Relaxed structures from a DFT study of interstitial C near the interface of SiO2 on the polar faces of 4H-SiC

They can include metastable forms and reference structures, such as a clean host or a free molecule. Learned potentials proposed many of the starting structures, and made any amorphous part.

A periodic cell (C92H8O63Si120, charge +2), relaxed in r2SCAN:
283
Lattice="11.0972 0 0 -0.4268 11.089 0 -0.8096 0.6209 25.9901" pbc="T T T"
C 4.055 4.645 0.511
C 4.916 1.647 0.648
C 3.165 7.633 0.629
C 7.951 1.045 0.733
C 0.965 5.308 0.723
C 6.153 6.871 0.699
C 8.274 9.027 0.712
C 10.841 0.116 0.76
C 1.878 2.389 0.757
C 10.006 3.057 0.777
C 7.025 3.895 0.774
C 9.174 6.069 0.818
C 0.176 8.294 0.801
C 5.292 9.822 0.789
C 2.308 10.565 0.754
Si 3.614 2.908 1.24
Si 2.746 5.862 1.171
Si 6.587 2.181 1.343
Si 5.734 5.137 1.296
Si 4.871 8.092 1.337
Si 1.887 8.824 1.343
Si 7.025 10.325 1.27
Si 1.452 0.668 1.376
Si 0.598 3.585 1.379
Si 8.729 4.321 1.39
Si -0.233 6.59 1.433
Si 7.848 7.323 1.358
Si 9.979 9.503 1.381
Si 4.023 11.049 1.361
Si 9.623 1.37 1.491
C 2.745 5.849 3.124
C 6.588 2.155 3.231
C 3.613 2.905 3.164
C 5.724 5.117 3.195
C 7.87 7.323 3.238
C 4.873 8.076 3.218
C 1.9 8.81 3.231
C 7.029 10.316 3.191
C 4.028 11.042 3.24
C 1.462 0.673 3.257
C 9.596 1.393 3.326
C 0.613 3.615 3.258
C 8.73 4.359 3.262
C -0.227 6.576 3.287
C 9.996 9.526 3.26
Si 5.305 3.392 3.838
Si 2.334 4.132 3.817
Si 4.444 6.345 3.821
Si 1.491 7.077 3.847
Si 6.587 8.575 3.835
Si 6.165 0.433 3.856
Si 3.178 1.184 3.853
Si 0.205 1.901 3.914
Si 8.293 2.636 3.885
Si 10.44 4.848 3.887
Si 7.434 5.598 3.853
Si 9.577 7.809 3.886
Si 3.601 9.312 3.861
Si 0.615 10.032 3.877
Si 8.721 10.755 3.894
C 5.31 3.385 5.742
C 2.34 4.13 5.733
C 7.439 5.599 5.747
C 4.451 6.347 5.728
C 1.49 7.078 5.746
C 6.587 8.569 5.737
C 6.167 0.421 5.752
C 3.181 1.178 5.759
C 0.198 1.902 5.792
C 8.294 2.635 5.769
C 10.44 4.854 5.769
C 9.582 7.812 5.771
C 3.604 9.308 5.759
C 0.619 10.034 5.774
C 8.722 10.759 5.778
Si 1.479 0.673 6.396
Si 9.577 1.399 6.379
Si 6.583 2.142 6.371
Si 3.61 2.898 6.379
Si 0.637 3.633 6.374
Si 8.725 4.365 6.367
Si 5.727 5.115 6.356
Si 2.76 5.849 6.375
Si -0.219 6.583 6.366
Si 7.862 7.331 6.358
Si 4.882 8.071 6.365
Si 1.905 8.803 6.383
Si 10.009 9.536 6.393
Si 7.013 10.282 6.388
Si 4.034 11.031 6.383
C 5.727 5.117 8.246
C -0.213 6.588 8.249
C 7.862 7.337 8.24
C 1.479 0.675 8.294
C 9.577 1.397 8.259
C 6.581 2.133 8.261
C 3.614 2.892 8.287
C 0.644 3.633 8.26
C 8.73 4.363 8.252
C 2.76 5.848 8.281
C 4.886 8.069 8.267
C 1.907 8.802 8.282
C 10.012 9.541 8.284
C 7.015 10.285 8.287
C 4.034 11.026 8.288
Si 10.038 3.113 8.842
Si 6.992 3.864 8.834
Si 9.162 6.12 8.823
Si 7.873 0.923 8.905
Si 4.883 1.657 8.93
Si 1.911 2.406 8.915
Si 4.034 4.615 8.911
Si 1.054 5.354 8.9
Si 6.164 6.836 8.883
Si 3.188 7.572 8.911
Si 0.199 8.307 8.897
Si 8.298 9.05 8.896
Si 5.309 9.789 8.912
Si 2.331 10.527 8.909
Si -0.663 11.271 8.9
C 10.052 3.102 10.714
C 6.986 3.854 10.695
C 9.164 6.124 10.68
C 7.878 0.927 10.827
C 1.911 2.413 10.836
C 4.04 4.616 10.83
C 1.054 5.352 10.82
C 6.167 6.835 10.791
C 3.193 7.573 10.828
C 0.196 8.301 10.799
C 8.3 9.049 10.8
C 5.312 9.788 10.826
C 2.328 10.527 10.811
C -0.664 11.278 10.805
C 4.883 1.654 10.871
Si 8.732 4.362 11.103
Si 1.477 0.678 11.397
Si 9.585 1.429 11.428
Si 6.607 2.17 11.443
Si 0.608 3.635 11.43
Si 5.773 5.099 11.389
Si -0.257 6.567 11.393
Si 7.883 7.304 11.384
Si 1.899 8.802 11.421
Si 10.015 9.545 11.394
Si 7.025 10.28 11.428
Si 3.609 2.907 11.489
Si 2.765 5.849 11.45
Si 4.901 8.066 11.455
Si 4.026 10.999 11.467
C 8.741 4.343 12.834
C 1.485 0.679 13.288
C 5.818 5.086 13.286
C -0.282 6.538 13.306
C 7.903 7.275 13.29
C 1.882 8.8 13.314
C 10.02 9.562 13.278
C 7.028 10.279 13.325
C 9.584 1.454 13.443
C 6.626 2.178 13.396
C 0.574 3.642 13.41
C 2.783 5.862 13.371
C 4.918 8.06 13.411
C 4.024 10.979 13.403
C 3.594 2.925 13.474
Si 7.64 5.447 13.803
Si 6.179 0.422 13.935
Si 3.187 1.154 13.946
Si 0.226 1.894 13.87
Si 8.356 2.887 13.885
Si 10.195 4.807 13.853
Si 4.552 6.307 13.915
Si 1.42 7.073 13.906
Si 9.597 7.814 13.852
Si 0.616 10.038 13.886
Si 8.73 10.773 13.933
Si 5.36 3.418 13.97
Si 2.264 4.197 14.038
Si 6.66 8.526 13.955
Si 3.563 9.214 14.044
C 8.731 4.405 15.163
H 1.259 7.142 15.355
O 9.537 7.948 15.489
O 6.082 0.391 15.566
O 2.999 1.024 15.6
O 5.534 3.64 15.622
O 4.767 6.188 15.563
O 6.971 8.566 15.597
O 0.668 10.221 15.557
O 8.732 10.524 15.58
O 0.503 1.678 15.682
O 2.015 4.434 15.68
O 3.342 8.948 15.689
Si 8.469 8.997 16.122
Si 1.652 0.465 16.265
H -0.032 2.18 16.317
H 8.717 4.447 16.25
Si 5.182 4.947 16.505
Si 6.137 0.617 17.121
Si 2.415 5.109 17.102
O 2.419 6.723 17.115
Si 3.077 8.21 17.125
O 7.311 1.712 17.446
O 3.912 4.567 17.439
O 4.775 1.319 17.719
O 6.26 5.345 17.669
O 8.709 8.938 17.694
O 4.517 8.078 17.848
O 6.015 10.312 17.87
O 1.282 11.502 17.868
O 10.258 1.68 17.982
O 2.112 9.095 18.096
C 9.885 0.644 18.247
O 1.533 4.526 18.332
O 8.507 3.808 18.586
O 8.947 6.492 18.731
Si 5.548 8.983 18.681
Si 7.538 2.548 18.783
Si 8.381 8.004 18.951
Si 1.527 10.301 18.998
Si 4.604 2.101 19.113
O 5.935 3.231 19.147
O 6.767 8.006 19.089
Si 5.93 5.009 19.23
O 3.205 2.78 19.398
Si 8.697 5.133 19.549
Si 1.954 3.776 19.715
O 0.107 10.041 19.703
H 4.684 5.444 19.832
O 7.942 1.567 19.952
O 4.853 9.498 20.03
O 0.636 2.986 20.238
O 7.194 5.266 20.196
O 2.564 10.709 20.188
O 5.076 1.12 20.275
O 9.056 8.615 20.263
O 9.849 4.831 20.603
Si 4.111 10.735 20.727
Si 10.079 9.719 20.839
O 2.447 4.778 20.896
O 9.202 11.027 21.23
Si -0.448 3.596 21.313
Si 8.639 1.204 21.388
O 9.571 2.484 21.716
O 1.013 6.766 21.766
O -0.285 9.075 22.117
Si 1.649 5.342 22.213
O 4.565 10.689 22.261
O 7.372 0.973 22.355
O 0.441 4.26 22.499
Si 0.154 7.682 22.8
O 9.934 6.811 23.204
Si 5.621 11.548 23.173
O 2.53 5.601 23.529
O 5.19 1.608 23.854
O 8.836 4.458 24.081
O 1.112 7.955 24.07
O 4.031 3.718 24.198
O 9.753 2.031 24.303
O 5.081 5.993 24.313
O 3.925 8.182 24.265
O 6.666 8.261 24.267
O 2.387 10.128 24.326
O 8.685 10.388 24.32
O -0.016 11.231 24.327
O 2.593 1.589 24.36
O 6.133 10.659 24.388
Si 9.569 5.883 24.481
Si 3.67 5.202 24.628
Si 4.029 2.234 24.768
Si 5.316 7.521 24.825
Si 2.437 8.575 24.778
Si 7.314 9.666 24.861
Si 1.484 11.32 24.906
Si 9.622 11.628 24.894
Si 8.793 3.126 25.046
O 7.44 2.142 25.32
O -0.105 5.685 25.278
O 8.517 6.758 25.355
H 0.99 3.021 25.651
H 6.251 4.507 25.669
H -0.653 8.871 25.696
H 4.441 10.449 25.688

A periodic cell (C92H8O63Si120, charge +2), relaxed in r2SCAN:
283
Lattice="11.0972 0 0 -0.4268 11.089 0 -0.8096 0.6209 25.9901" pbc="T T T"
C 4.061 4.632 0.515
C 3.173 7.62 0.636
C 7.959 1.034 0.742
C 4.926 1.633 0.658
C 0.973 5.296 0.733
C 6.16 6.858 0.708
C 8.28 9.017 0.715
C 10.849 0.106 0.768
C 1.885 2.377 0.766
C 10.014 3.045 0.788
C 7.033 3.883 0.783
C 9.182 6.058 0.826
C 0.183 8.282 0.81
C 5.302 9.81 0.795
C 2.315 10.553 0.763
Si 3.622 2.896 1.244
Si 2.754 5.848 1.177
Si 5.74 5.124 1.301
Si 4.879 8.079 1.342
Si 1.895 8.811 1.348
Si 7.033 10.314 1.277
Si 1.459 0.656 1.383
Si 6.595 2.169 1.352
Si 0.606 3.573 1.388
Si 8.737 4.309 1.398
Si -0.225 6.578 1.441
Si 7.855 7.312 1.363
Si 9.985 9.492 1.386
Si 4.031 11.037 1.368
Si 9.631 1.359 1.5
C 2.751 5.836 3.135
C 6.596 2.144 3.242
C 3.619 2.893 3.172
C 5.731 5.104 3.204
C 7.877 7.31 3.246
C 4.88 8.064 3.227
C 1.906 8.798 3.238
C 7.036 10.304 3.201
C 4.035 11.03 3.248
C 1.468 0.662 3.265
C 9.603 1.382 3.337
C 0.618 3.603 3.269
C 8.737 4.348 3.273
C -0.221 6.564 3.297
C 10.001 9.515 3.268
Si 5.311 3.379 3.845
Si 2.339 4.118 3.827
Si 4.45 6.332 3.828
Si 6.594 8.563 3.842
Si 6.172 0.423 3.863
Si 3.185 1.172 3.857
Si 0.211 1.889 3.924
Si 8.299 2.625 3.896
Si 10.446 4.836 3.898
Si 7.44 5.586 3.861
Si 1.496 7.065 3.854
Si 9.584 7.797 3.893
Si 3.607 9.3 3.866
Si 0.621 10.02 3.881
Si 8.729 10.746 3.904
C 2.34 4.116 5.747
C 4.457 6.333 5.738
C 6.595 8.557 5.747
C 6.173 0.413 5.762
C 3.186 1.165 5.763
C 0.203 1.89 5.805
C 8.3 2.625 5.785
C 5.315 3.373 5.752
C 10.444 4.841 5.785
C 7.445 5.587 5.76
C 1.492 7.065 5.756
C 9.588 7.8 5.78
C 3.609 9.297 5.765
C 0.625 10.022 5.779
C 8.729 10.752 5.792
Si 1.485 0.66 6.401
Si 9.584 1.393 6.399
Si 6.589 2.134 6.384
Si 3.614 2.883 6.383
Si 0.637 3.619 6.394
Si 8.73 4.353 6.383
Si 5.733 5.099 6.365
Si 2.762 5.836 6.38
Si -0.217 6.57 6.379
Si 7.871 7.318 6.368
Si 4.886 8.06 6.366
Si 1.909 8.79 6.388
Si 10.017 9.525 6.398
Si 7.019 10.273 6.393
Si 4.039 11.02 6.388
C 1.486 0.661 8.297
C 9.585 1.395 8.287
C 6.589 2.128 8.28
C 3.617 2.875 8.289
C 0.638 3.618 8.289
C 8.733 4.352 8.274
C 5.733 5.099 8.264
C 2.758 5.835 8.284
C -0.216 6.572 8.269
C 7.872 7.323 8.259
C 4.886 8.06 8.266
C 1.908 8.789 8.287
C 10.02 9.529 8.289
C 7.019 10.277 8.29
C 4.04 11.017 8.292
Si 7.879 0.913 8.919
Si 4.89 1.647 8.941
Si 1.916 2.388 8.923
Si 10.028 3.114 8.892
Si 7.01 3.853 8.863
Si 4.027 4.598 8.901
Si 1.054 5.34 8.916
Si 9.166 6.094 8.854
Si 6.162 6.83 8.872
Si 3.189 7.559 8.91
Si 0.202 8.29 8.909
Si 8.305 9.05 8.889
Si 5.313 9.78 8.912
Si 2.338 10.514 8.913
Si -0.653 11.258 8.909
C 7.003 3.851 10.746
C 9.159 6.099 10.734
C 7.888 0.919 10.836
C 1.92 2.391 10.832
C 10.029 3.113 10.798
C 4.017 4.597 10.815
C 1.052 5.332 10.833
C 6.161 6.832 10.775
C 3.192 7.559 10.823
C 0.197 8.277 10.814
C 8.308 9.063 10.792
C 5.316 9.779 10.823
C 2.338 10.51 10.808
C -0.65 11.262 10.805
C 4.896 1.646 10.887
Si 8.721 4.362 11.252
Si 5.73 5.091 11.323
Si 7.88 7.335 11.322
Si 1.49 0.658 11.411
Si -0.246 6.543 11.43
Si 4.892 8.064 11.449
Si 1.903 8.79 11.427
Si 10.03 9.534 11.404
Si 7.02 10.282 11.432
Si 9.603 1.396 11.457
Si 6.623 2.15 11.474
Si 3.61 2.887 11.501
Si 0.632 3.605 11.459
Si 2.756 5.842 11.452
Si 4.03 10.988 11.476
C 8.686 4.388 13.089
C 5.736 5.096 13.229
C 1.51 0.649 13.271
C 7.879 7.341 13.25
C 1.885 8.783 13.308
C 10.03 9.527 13.287
C 7.023 10.285 13.326
C 9.631 1.399 13.408
C 6.664 2.164 13.435
C 0.616 3.583 13.379
C 2.769 5.853 13.366
C -0.278 6.491 13.36
C 4.904 8.06 13.397
C 4.036 10.969 13.401
C 3.617 2.914 13.481
Si 7.446 5.61 13.455
Si 10.313 4.71 13.945
Si 4.503 6.324 13.917
Si 1.427 7.069 13.925
Si 9.607 7.79 13.863
Si 0.637 10.029 13.906
Si 8.743 10.746 13.921
Si 6.173 0.416 13.965
Si 3.192 1.133 13.961
Si 0.273 1.837 13.995
Si 8.449 2.759 13.977
Si 5.381 3.403 13.973
Si 2.27 4.178 14.041
Si 6.619 8.563 13.951
Si 3.554 9.217 14.044
C 9.384 3.773 15.405
H 1.282 7.155 15.373
O 4.783 6.174 15.54
O 9.476 7.894 15.493
O 6.062 0.399 15.591
O 3.021 1.001 15.597
O 5.626 3.683 15.591
O 6.941 8.551 15.585
O 0.701 10.199 15.558
O 8.709 10.49 15.562
O 0.493 1.641 15.655
O 1.986 4.472 15.657
O 3.35 8.937 15.671
H 8.664 4.46 15.87
Si 8.436 8.978 16.123
Si 1.595 0.537 16.224
H 9.964 3.291 16.191
Si 5.195 4.945 16.517
Si 2.407 5.116 17.092
O 2.461 6.731 17.109
Si 3.091 8.23 17.126
Si 6.112 0.68 17.151
O 7.322 1.787 17.367
O 3.894 4.535 17.382
O 6.269 5.336 17.661
O 8.698 8.961 17.694
O 4.791 1.391 17.752
O 4.55 8.15 17.812
O 9.872 11.408 17.782
O 1.307 11.509 17.837
O 6.062 10.386 17.898
C 9.742 1.256 17.998
O 2.113 9.091 18.094
O 1.511 4.563 18.32
Si 8.211 2.32 18.562
O 8.69 3.823 18.569
O 8.946 6.514 18.735
Si 5.559 9.041 18.683
Si 8.377 8.02 18.963
Si 1.53 10.324 18.964
O 6.771 8.06 19.099
Si 4.556 2.192 19.154
Si 5.866 5.017 19.242
O 3.026 2.646 19.342
O 5.617 3.405 19.288
Si 8.683 5.155 19.562
Si 1.884 3.733 19.675
H 4.747 5.802 19.746
O 0.098 10.052 19.669
O 8.032 1.482 19.89
O 4.843 9.542 20.019
O 0.499 3.021 20.171
O 7.188 5.246 20.158
O 2.531 10.691 20.196
O 5.011 1.158 20.297
O 9.061 8.642 20.266
O 9.792 4.893 20.679
Si 4.078 10.77 20.717
Si -0.977 9.715 20.839
O 2.416 4.69 20.884
Si -0.506 3.627 21.322
O 9.265 11.036 21.257
Si 8.656 1.179 21.391
O 9.512 2.507 21.722
O 1.03 6.721 21.764
O -0.238 9.047 22.1
Si 1.655 5.286 22.201
O 7.359 0.933 22.305
O 4.536 10.68 22.258
O 0.429 4.225 22.505
Si 0.184 7.651 22.791
Si 5.611 11.522 23.148
O 9.954 6.804 23.215
O 2.539 5.548 23.518
O 5.211 1.585 23.866
O 8.847 4.451 24.095
O 1.138 7.926 24.066
O 4.069 3.701 24.218
O 9.759 2.02 24.308
O 5.086 5.982 24.32
O 3.939 8.175 24.275
O 6.68 8.242 24.279
O 2.392 10.115 24.338
O 8.697 10.376 24.328
O -0.006 11.223 24.336
O 2.608 1.579 24.372
O 6.145 10.64 24.364
Si 9.585 5.876 24.486
Si 3.679 5.183 24.625
Si 4.049 2.214 24.773
Si 5.325 7.507 24.83
Si 2.449 8.561 24.781
Si 7.32 9.655 24.859
Si 1.494 11.311 24.913
Si 9.63 11.618 24.899
Si 8.802 3.116 25.053
O 7.451 2.13 25.331
O -0.094 5.67 25.29
O 8.534 6.75 25.364
H 0.996 3.011 25.66
H 6.258 4.494 25.678
H -0.648 8.856 25.704
H 4.455 10.437 25.694

A periodic cell (C92H8O63Si120, charge +2), relaxed in r2SCAN:
283
Lattice="11.0972 0 0 -0.4268 11.089 0 -0.8096 0.6209 25.9901" pbc="T T T"
C 4.059 4.641 0.521
C 3.169 7.629 0.637
C 7.957 1.042 0.742
C 4.923 1.644 0.655
C 0.969 5.305 0.732
C 6.157 6.867 0.708
C 8.277 9.026 0.716
C 10.846 0.114 0.769
C 1.883 2.386 0.766
C 10.011 3.054 0.789
C 7.03 3.892 0.784
C 9.178 6.066 0.826
C 0.18 8.29 0.811
C 5.298 9.819 0.796
C 2.312 10.562 0.763
Si 3.619 2.905 1.246
Si 2.75 5.858 1.179
Si 5.739 5.133 1.304
Si 4.876 8.088 1.343
Si 1.892 8.82 1.349
Si 7.03 10.322 1.279
Si 1.456 0.664 1.383
Si 6.593 2.178 1.351
Si 0.603 3.582 1.387
Si 8.734 4.318 1.399
Si -0.228 6.587 1.442
Si 7.852 7.32 1.364
Si 9.982 9.5 1.387
Si 4.028 11.046 1.367
Si 9.629 1.367 1.5
C 2.749 5.844 3.136
C 6.594 2.152 3.241
C 3.617 2.901 3.173
C 5.729 5.112 3.205
C 7.875 7.318 3.246
C 4.878 8.071 3.228
C 1.904 8.805 3.238
C 7.034 10.312 3.202
C 4.033 11.038 3.247
C 1.466 0.67 3.265
C 9.601 1.39 3.337
C 0.617 3.611 3.269
C 8.735 4.355 3.274
C -0.223 6.571 3.297
C 9.999 9.522 3.268
Si 5.31 3.387 3.846
Si 2.337 4.126 3.827
Si 4.448 6.339 3.829
Si 6.592 8.57 3.842
Si 6.17 0.43 3.863
Si 3.183 1.179 3.858
Si 0.209 1.897 3.924
Si 8.298 2.632 3.896
Si 10.444 4.843 3.899
Si 7.439 5.593 3.862
Si 1.494 7.072 3.855
Si 9.582 7.804 3.893
Si 3.606 9.307 3.866
Si 0.619 10.027 3.881
Si 8.727 10.753 3.904
C 2.34 4.122 5.747
C 4.456 6.339 5.739
C 6.594 8.563 5.747
C 6.172 0.419 5.762
C 3.185 1.171 5.763
C 0.202 1.896 5.805
C 8.299 2.631 5.784
C 5.315 3.379 5.752
C 10.443 4.847 5.785
C 7.445 5.593 5.761
C 1.492 7.071 5.756
C 9.587 7.806 5.78
C 3.608 9.303 5.764
C 0.625 10.029 5.778
C 8.729 10.758 5.791
Si 1.485 0.666 6.401
Si 9.584 1.399 6.398
Si 6.588 2.139 6.384
Si 3.614 2.889 6.383
Si 0.636 3.625 6.394
Si 8.73 4.359 6.383
Si 5.733 5.105 6.365
Si 2.761 5.842 6.38
Si -0.217 6.576 6.379
Si 7.871 7.324 6.368
Si 4.885 8.066 6.366
Si 1.908 8.796 6.388
Si 10.016 9.531 6.397
Si 7.018 10.279 6.393
Si 4.039 11.026 6.387
C 1.487 0.666 8.296
C 9.586 1.4 8.286
C 6.589 2.132 8.28
C 3.617 2.88 8.289
C 0.639 3.622 8.289
C 8.734 4.357 8.274
C 5.733 5.104 8.264
C 2.758 5.84 8.284
C -0.215 6.577 8.268
C 7.873 7.328 8.258
C 4.887 8.064 8.266
C 1.909 8.793 8.286
C 10.022 9.534 8.288
C 7.02 10.282 8.289
C 4.04 11.022 8.292
Si 7.88 0.918 8.918
Si 4.891 1.651 8.941
Si 1.917 2.393 8.923
Si 10.029 3.119 8.891
Si 7.011 3.857 8.863
Si 4.027 4.603 8.902
Si 1.055 5.344 8.916
Si 9.167 6.099 8.853
Si 6.163 6.835 8.871
Si 3.189 7.564 8.91
Si 0.203 8.295 8.908
Si 8.307 9.054 8.886
Si 5.313 9.785 8.911
Si 2.338 10.517 8.912
Si -0.653 11.263 8.907
C 7.004 3.854 10.745
C 9.161 6.103 10.732
C 7.89 0.923 10.833
C 1.922 2.394 10.833
C 10.032 3.116 10.796
C 4.019 4.6 10.816
C 1.053 5.336 10.832
C 6.163 6.836 10.775
C 3.194 7.561 10.824
C 0.2 8.28 10.814
C 8.311 9.065 10.787
C 5.318 9.783 10.821
C 2.34 10.512 10.806
C -0.649 11.265 10.802
C 4.898 1.649 10.888
Si 8.724 4.365 11.251
Si 5.732 5.095 11.323
Si 7.883 7.338 11.32
Si 1.492 0.659 11.408
Si -0.245 6.546 11.43
Si 4.894 8.069 11.447
Si 1.906 8.793 11.428
Si 10.032 9.537 11.402
Si 7.025 10.284 11.426
Si 9.604 1.4 11.455
Si 6.626 2.153 11.473
Si 3.612 2.889 11.502
Si 0.633 3.61 11.459
Si 2.757 5.844 11.452
Si 4.03 10.99 11.475
C 8.689 4.39 13.085
C 5.74 5.1 13.231
C 7.883 7.344 13.248
C 1.512 0.649 13.266
C 1.889 8.783 13.312
C 10.033 9.529 13.281
C 7.031 10.285 13.316
C 9.632 1.403 13.4
C 6.667 2.166 13.437
C 0.619 3.587 13.38
C 2.77 5.853 13.367
C -0.276 6.493 13.359
C 4.908 8.064 13.394
C 4.037 10.97 13.402
C 3.622 2.914 13.488
Si 7.453 5.612 13.452
Si 6.181 0.412 13.948
Si 4.503 6.331 13.906
Si 1.427 7.069 13.924
Si 9.611 7.794 13.863
Si 6.627 8.567 13.948
Si 0.637 10.029 13.903
Si 8.749 10.751 13.922
Si 3.19 1.13 13.966
Si 0.272 1.837 13.986
Si 8.455 2.763 13.982
Si 5.388 3.405 13.973
Si 2.274 4.174 14.043
Si 10.313 4.71 13.951
Si 3.558 9.216 14.049
C 9.382 3.777 15.407
H 1.284 7.15 15.373
O 4.776 6.194 15.537
O 9.482 7.902 15.492
O 3.009 0.991 15.6
O 0.491 1.636 15.634
O 5.644 3.703 15.598
O 6.949 8.558 15.58
O 0.699 10.19 15.556
O 8.721 10.497 15.559
O 5.663 11.447 15.573
O 2.009 4.455 15.668
O 3.367 8.922 15.682
H 8.653 4.47 15.85
Si 8.446 8.992 16.122
Si 1.571 0.533 16.22
H 9.925 3.289 16.213
Si 5.193 4.97 16.5
Si 6.143 0.609 17.128
Si 2.418 5.101 17.101
O 2.445 6.715 17.114
Si 3.083 8.213 17.131
O 7.316 1.708 17.427
O 3.92 4.537 17.393
O 4.785 1.328 17.705
O 6.256 5.38 17.666
O 8.685 8.947 17.692
O 4.528 8.076 17.849
O 1.284 11.508 17.835
O 6.018 10.311 17.887
O 9.937 0.564 18.104
C 10.331 1.618 18.065
O 2.121 9.092 18.097
O 1.56 4.543 18.353
O 8.495 3.829 18.547
O 8.952 6.501 18.72
Si 5.547 8.981 18.697
Si 7.562 2.547 18.758
Si 8.382 8.008 18.956
Si 1.525 10.328 18.958
Si 4.621 2.107 19.102
O 5.952 3.237 19.125
O 6.769 8.008 19.109
Si 5.945 5.006 19.228
O 3.233 2.797 19.407
Si 8.709 5.133 19.529
Si 1.973 3.779 19.727
O 0.12 10.039 19.693
H 4.693 5.432 19.824
O 7.958 1.586 19.943
O 4.845 9.492 20.043
O 7.21 5.27 20.189
O 2.567 10.738 20.156
O 5.102 1.121 20.256
O 0.671 2.98 20.268
O 9.071 8.617 20.259
O 9.863 4.816 20.576
Si 4.104 10.748 20.712
Si -1 9.727 20.826
O 2.46 4.782 20.914
O 9.208 11.028 21.214
Si -0.437 3.594 21.312
Si 8.65 1.207 21.372
O 9.583 2.483 21.723
O 1.021 6.774 21.774
O -0.282 9.083 22.117
Si 1.651 5.347 22.22
O 7.381 0.97 22.344
O 4.551 10.712 22.253
O 0.432 4.276 22.505
Si 0.157 7.691 22.801
O 9.939 6.816 23.213
Si 5.626 11.552 23.16
O 2.526 5.603 23.544
O 5.207 1.612 23.863
O 8.839 4.46 24.095
O 1.11 7.962 24.078
O 4.032 3.717 24.206
O 9.763 2.033 24.314
O 5.083 5.989 24.324
O 3.928 8.178 24.274
O 6.67 8.256 24.278
O 2.397 10.127 24.339
O 8.689 10.389 24.329
O -0.01 11.229 24.338
O 2.602 1.586 24.369
O 6.135 10.654 24.375
Si 9.578 5.885 24.486
Si 3.67 5.201 24.634
Si 4.039 2.231 24.771
Si 5.319 7.517 24.831
Si 2.439 8.572 24.784
Si 7.314 9.667 24.861
Si 1.491 11.318 24.913
Si 9.627 11.627 24.899
Si 8.8 3.125 25.054
O 7.45 2.138 25.331
O -0.1 5.682 25.288
O 8.526 6.758 25.365
H 0.994 3.019 25.66
H 6.256 4.505 25.679
H -0.65 8.866 25.706
H 4.451 10.445 25.695
